Relaxed structures: Fd-3m Ca2Ta2O7(110) on F-43m CdS(110)

1 cell of Ca2Ta2O7(110) on 3 of CdS(110), with [1-10] along [1-1-2]; the film is strained by −2.5% and −2.5% in the plane and +1.6% along its normal. The learned potential PET-MAD placed the film on the substrate, for up to three pairs of terminations. DFT then relaxed up to 6 Å on each side of the interface, with the rest of the substrate held and the rest of the film rigid, and the same atoms of each slab alone.

The strained slab of Fd-3m Ca2Ta2O7(110) alone (20 Ca, 70 O and 20 Ta atoms), relaxed in r2SCAN+rVV10:
110
Lattice="4.1451 5.862 0 -8.2902 5.862 0 0 0 33.6" pbc="T T F"
O -1.843 4.317 7.074
O -0.12 6.752 7.076
Ca -3.987 3.263 7.492
Ta -1.76 6.085 7.588
O -3.849 5.899 7.802
O -2.282 8.115 7.801
O -6.059 4.728 8.772
O -4.687 8.154 9.139
Ca -0.905 3.248 9.195
Ca 1.199 6.224 9.195
O -0.584 0.856 9.3
O -3.157 2.676 9.34
Ta -4.964 6.246 9.297
Ta -2.98 9.05 9.297
O -1.365 5.804 9.388
O 1.013 4.123 9.485
O -3.825 5.728 10.662
O -6.317 6.682 10.678
O -2.113 8.149 10.661
O -3.843 10.181 10.678
Ta 0.075 0.39 10.94
Ca 2.154 3.316 11.117
Ca -3.926 3.219 11.343
Ta -1.909 6.189 11.283
O -0.12 2.23 11.626
O -1.763 4.353 11.65
O 2.419 5.82 11.624
O -0.13 6.664 11.648
O -2.565 6.654 13.029
O -5.104 8.448 13.039
O -2.556 2.249 13.064
Ta -0.871 3.236 13.064
O -5.057 4.019 13.059
O 0.711 4.335 13.051
O -7.626 5.835 13.067
Ca -5.196 6.246 13.072
Ta 1.22 6.194 13.061
Ca -3.058 9.269 13.071
O -0.095 2.237 14.505
O -1.716 4.323 14.498
O 2.423 5.798 14.498
O -0.084 6.623 14.499
Ta 0.131 0.35 14.921
Ca -4.015 3.279 14.922
Ca 2.208 3.279 14.922
Ta -1.938 6.209 14.919
O -3.795 5.8 15.342
O -6.302 6.622 15.341
O -2.166 8.097 15.342
O -3.783 10.187 15.344
O -0.433 0.743 16.79
O -2.995 2.561 16.791
Ca -0.904 3.283 16.791
O 1.189 3.998 16.791
O -5.481 4.319 16.793
O -1.375 5.815 16.791
Ta -5.049 6.21 16.789
Ca 1.168 6.21 16.79
O -4.612 8.1 16.789
Ta -2.975 9.14 16.791
O -3.795 5.798 18.238
O -6.301 6.623 18.24
O -2.168 8.099 18.245
O -3.789 10.185 18.238
Ta 0.134 0.347 18.659
Ca -4.009 3.279 18.662
Ca 2.203 3.279 18.662
Ta -1.941 6.212 18.661
O -0.093 2.235 19.082
O -1.71 4.325 19.084
O 2.423 5.8 19.082
O -0.084 6.622 19.081
O -2.54 2.238 20.529
Ta -0.902 3.278 20.531
O -5.028 3.998 20.531
O 0.736 4.319 20.533
O -7.593 5.815 20.531
Ca -5.049 6.21 20.53
Ta 1.169 6.21 20.529
O -2.506 6.605 20.53
O -5.068 8.423 20.531
Ca -2.977 9.145 20.531
O -0.134 2.241 21.948
O 2.407 5.83 21.944
O -1.783 4.346 21.955
O -0.13 6.681 21.954
Ca -3.912 3.207 22.272
Ta -1.901 6.183 22.333
Ca 2.155 3.317 22.424
Ta 0.082 0.384 22.578
O -3.828 5.745 22.894
O -6.318 6.694 22.922
O -2.126 8.146 22.892
O -3.844 10.18 22.917
O 1.013 4.124 24.081
O -0.562 0.84 24.244
O -1.362 5.804 24.198
O -3.13 2.655 24.25
Ta -4.964 6.25 24.282
Ta -2.976 9.051 24.281
Ca -0.873 3.197 24.397
Ca 1.26 6.211 24.406
O -4.683 8.157 24.471
O -6.057 4.73 24.812
O -3.838 5.891 25.773
O -2.262 8.11 25.773
Ta -1.748 6.076 26.006
Ca -3.979 3.258 26.089
O -1.832 4.308 26.52
O -0.109 6.743 26.522
